Relaxed point defects in Ni6RuZn (P4/mmm)

Each is one defect in a periodic cell, named by the atoms that it adds and removes. Nearby atoms may have rearranged, and its site needn't be the most stable one. Unless it was free, the lattice is the bulk crystal's, which may come from another functional.

One interstitial H atom (HNi30Ru5Zn5, net moment 27.3 μB), relaxed in r2SCAN with the lattice free:
41
Lattice="-3.5795 0.0037 -7.0768 -7.1635 3.5857 0.0004 17.9014 -0.0147 -0.0019" pbc="T T T"
Ni -3.594 0.022 -7.062
Ni 3.558 0.024 -7.062
Ni 7.139 0.014 -7.062
Ni 10.728 0.017 -7.062
Ru -5.378 1.808 -7.072
Ru -1.821 1.827 -7.073
Ru 1.781 1.824 -7.074
Ru 5.349 1.807 -7.059
Ru 8.922 1.792 -7.074
Ni -1.834 0.025 -5.283
Ni 1.797 0.021 -5.282
Ni 5.349 0.02 -5.28
Ni 8.933 0.015 -5.281
Ni 12.516 0.011 -5.282
Ni -3.6 1.816 -5.28
Ni -0.02 1.839 -5.282
Ni 3.562 1.812 -5.281
Ni 7.138 1.805 -5.282
Ni 10.723 1.779 -5.283
H -0.018 0.023 -5.177
Ni -0.018 0.022 -3.475
Ni 3.565 0.021 -3.518
Ni 7.141 0.02 -3.522
Ni 10.724 0.011 -3.522
Ni 14.3 0.01 -3.523
Zn -5.386 1.815 -3.518
Zn -1.815 1.817 -3.519
Zn 1.774 1.814 -3.519
Zn 5.35 1.807 -3.524
Zn 8.928 1.802 -3.524
Ni 1.776 0.021 -1.757
Ni 5.353 0.021 -1.764
Ni 8.931 0.019 -1.767
Ni 12.514 0.011 -1.771
Ni 16.09 0.006 -1.762
Ni -3.599 1.814 -1.762
Ni -0.02 1.817 -1.764
Ni 3.562 1.811 -1.764
Ni 7.143 1.807 -1.769
Ni 10.718 1.797 -1.762
Ni 3.561 0.02 -0.009
